Relaxed structures: Im-3m V(110) on I4/mcm Ta2B(211)

6 cells of V(110) on 1 of Ta2B(211), with [1-1-3] along [1-1-1]; the film is strained by −0.8% and −5.0% in the plane and +3.6% along its normal. The learned potential PET-MAD placed the film on the substrate, for up to three pairs of terminations. DFT then relaxed up to 6 Å on each side of the interface, with the rest of the substrate held and the rest of the film rigid, and the same atoms of each slab alone.

The interface (12 B, 24 Ta and 36 V atoms), relaxed in r2SCAN+rVV10:
72
Lattice="4.748 0 0 -1.0154 7.4747 0 0 0 38.4" pbc="T T F"
B 0.86 3.3 6.866
Ta 3.201 3.808 7.048
Ta 3.277 7.02 6.96
Ta 2.046 1.263 7.211
B -0.197 1.941 7.529
Ta 0.878 5.661 7.465
B 1.953 7.215 8.973
Ta 0.836 3.442 9.158
Ta 0.656 0.337 9.375
Ta 3.276 5.224 9.41
Ta 3.17 2.156 9.729
B 0.964 5.833 9.875
B -0.477 3.794 11.203
Ta 2.058 7.363 11.36
Ta 0.737 1.778 11.696
Ta 1.981 4.269 11.694
Ta -0.354 6.177 12.075
B 3.111 2.149 12.264
B 1.866 0.399 13.404
Ta -0.433 3.845 13.593
Ta 4.238 0.793 13.971
Ta 2.023 5.75 13.98
Ta 1.904 2.676 14.318
B -0.316 6.221 14.489
B 3.025 4.254 15.774
Ta 1.835 0.389 15.909
Ta 4.315 2.238 16.241
Ta 0.71 4.787 16.232
Ta 3.142 6.646 16.6
B 2.032 2.811 16.685
B 0.519 0.718 18.049
Ta 3.145 4.361 18.226
Ta 2.974 1.314 18.525
Ta 0.755 6.231 18.554
Ta 0.726 3.062 18.695
B 3.142 6.716 19.038
V 0.476 0.877 20.414
V 2.07 4.821 20.775
V 2.504 2.389 20.882
V -0.46 5.98 20.896
V 1.848 7.289 20.872
V -0.124 3.563 21.002
V 1.621 0.404 22.997
V 3.854 1.588 22.956
V 1.306 2.872 23.03
V 3.484 4.122 23.03
V 0.972 5.394 23.034
V 3.164 6.623 23.041
V 0.381 1.007 25.191
V 2.591 2.237 25.192
V 0.063 3.484 25.207
V 2.269 4.736 25.213
V -0.268 5.986 25.2
V 1.918 7.243 25.186
V 1.67 0.373 27.4
V 3.875 1.619 27.4
V 1.331 2.865 27.4
V 3.536 4.111 27.4
V 0.993 5.357 27.4
V 3.198 6.602 27.4
V 0.398 0.999 29.578
V 2.602 2.245 29.578
V 0.059 3.491 29.578
V 2.264 4.737 29.578
V -0.279 5.982 29.578
V 1.925 7.228 29.578
V 1.666 0.378 31.633
V 3.871 1.623 31.633
V 1.328 2.869 31.633
V 3.532 4.115 31.633
V 0.989 5.361 31.633
V 3.194 6.607 31.633

The slab of I4/mcm Ta2B(211) alone (12 B and 24 Ta atoms), relaxed in r2SCAN+rVV10:
36
Lattice="4.748 0 0 -1.0154 7.4747 0 0 0 25.6" pbc="T T F"
B 0.86 3.3 6.829
Ta 3.277 7.02 6.923
Ta 3.201 3.808 7.011
Ta 2.046 1.263 7.175
Ta 0.878 5.661 7.429
B -0.197 1.941 7.493
B 1.953 7.215 8.936
Ta 0.836 3.442 9.121
Ta 0.656 0.337 9.339
Ta 3.276 5.224 9.373
Ta 3.17 2.156 9.693
B 0.964 5.833 9.838
B -0.477 3.794 11.167
Ta 2.058 7.363 11.324
Ta 0.737 1.778 11.659
Ta 1.981 4.269 11.657
Ta -0.354 6.177 12.038
B 3.111 2.149 12.228
B 1.866 0.399 13.367
Ta -0.433 3.845 13.557
Ta 4.236 0.792 13.935
Ta 2.028 5.745 13.937
Ta 1.907 2.671 14.278
B -0.294 6.228 14.442
B 3.026 4.212 15.733
Ta 1.834 0.402 15.906
Ta 4.327 2.223 16.25
Ta 0.723 4.794 16.212
Ta 3.142 6.599 16.484
B 2.013 2.793 16.673
B 0.446 0.644 18.104
Ta 3.127 4.394 18.15
Ta 2.968 1.327 18.453
Ta 0.818 6.254 18.52
Ta 0.722 3.035 18.69
B 3.135 6.737 18.786

The strained slab of Im-3m V(110) alone (36 V atoms), relaxed in r2SCAN+rVV10:
36
Lattice="4.748 0 0 -1.0154 7.4747 0 0 0 24" pbc="T T F"
V 0.404 1.043 6.636
V 2.61 2.288 6.636
V 0.066 3.535 6.636
V 2.27 4.78 6.636
V -0.274 6.026 6.636
V 1.932 7.272 6.636
V 1.676 0.419 8.709
V 3.881 1.665 8.709
V 1.338 2.911 8.709
V 3.543 4.157 8.709
V 0.999 5.403 8.709
V 3.204 6.648 8.709
V 0.406 1.042 10.875
V 2.611 2.288 10.875
V 0.067 3.533 10.875
V 2.272 4.779 10.875
V -0.271 6.025 10.875
V 1.933 7.271 10.875
V 1.678 0.418 13.084
V 3.883 1.664 13.084
V 1.339 2.909 13.084
V 3.544 4.155 13.084
V 1.001 5.401 13.084
V 3.206 6.647 13.084
V 0.406 1.044 15.262
V 2.611 2.289 15.262
V 0.067 3.535 15.262
V 2.272 4.781 15.262
V -0.271 6.027 15.262
V 1.933 7.273 15.262
V 1.674 0.422 17.317
V 3.879 1.668 17.317
V 1.336 2.914 17.317
V 3.54 4.16 17.317
V 0.997 5.405 17.317
V 3.202 6.651 17.317
